Relaxed crystal structures

TaRu (P4/mmm), relaxed in PBE:
{"group": "P4/mmm", "cell": {"a": 3.057, "c": 3.422}, "sites": [["Ta", "1a", 0, 0, 0], ["Ru", "1d", 0.5, 0.5, 0.5]]}

TaOs (P4/mmm), relaxed in PBE:
{"group": "P4/mmm", "cell": {"a": 3.061, "c": 3.469}, "sites": [["Ta", "1a", 0, 0, 0], ["Os", "1d", 0.5, 0.5, 0.5]]}
